Computed properties of NaRa2O6Cl (Fm-3m)

NaRa2O6Cl was derived from NaRa2O6I (Fm-3m; itself a constructed crystal) by replacing I by Cl.

Our DFT code relaxed the cell in r2SCAN, with our DFT code's soft PAW datasets, plane waves to 540 eV, Gaussian smearing of 0.02 eV. A copy was also relaxed with the hybrid HSE06 (our DFT code) and PBEsol (our DFT code).

Computing times, on virtual CPUs of a shared AMD EPYC server
Method | k-points | One run
r2SCAN (our DFT code) | 5×5×5 | 23 s on 1 CPU
PBEsol (our DFT code) | 5×5×5 | 18 s on 1 CPU
r2SCAN+D3(BJ) (our DFT code) | 5×5×5 | 11 s on 1 CPU
TM (VASP) | 5×5×5 | not given
DD-r2SCANH (VASP) | 3×3×3 | not given
HSE06 (our DFT code) | 3×3×3 | 36 s on 1 CPU
One run is the wall time to compute the 10-atom cell from scratch, at fixed geometry with those k-points, plus any analysis of its bands, orbitals and charges, which differs between methods. One run of DD-r2SCANH (VASP) leaves out the run for its permittivity. Semilocal runs correct the energies, forces and stresses of HSE06 (our DFT code) for a coarse k-mesh, and a single run's time leaves them out.

Spin-orbit coupling is left out of the properties listed below, though the crystal holds Ra. The HSE06 k-mesh is coarse, which can put its gap about 0.05 eV off.

data_NaRa2O6Cl
_symmetry_space_group_name_H-M 'Fm-3m'
_symmetry_Int_Tables_number 225
_cell_length_a 8.228
_cell_length_b 8.228
_cell_length_c 8.228
_cell_angle_alpha 90
_cell_angle_beta 90
_cell_angle_gamma 90
loop_
_atom_site_label
_atom_site_fract_x
_atom_site_fract_y
_atom_site_fract_z
O1 0 0 0.2929
Na1 0 0 0
Cl1 0 0 0.5
Ra1 0.25 0.25 0.25

At 0 K, r2SCAN finds no imaginary vibration at the zone centre.

Property | Method and value
Band gap (eV) | r2SCAN gives 1.30, HSE06 gives 2.86, PBEsol gives 0.78
Formation energy (eV/atom) | r2SCAN gives −1.310, HSE06 gives −1.114, PBEsol gives −1.284
Volume per atom (Å³) | r2SCAN gives 13.93, HSE06 gives 13.83, PBEsol gives 13.64
Mean static permittivity | r2SCAN gives 12.7
Bulk modulus (GPa) | HSE06 gives 88, PBEsol gives 90

In r2SCAN the gap is direct; the valence edge is mainly O p. In VASP, PBEsol gives a band gap of 0.69 eV (while in our DFT code it gives 0.78 eV). The hybrid DD-r2SCANH in the program VASP disagrees on the band gap, giving 3.87 eV.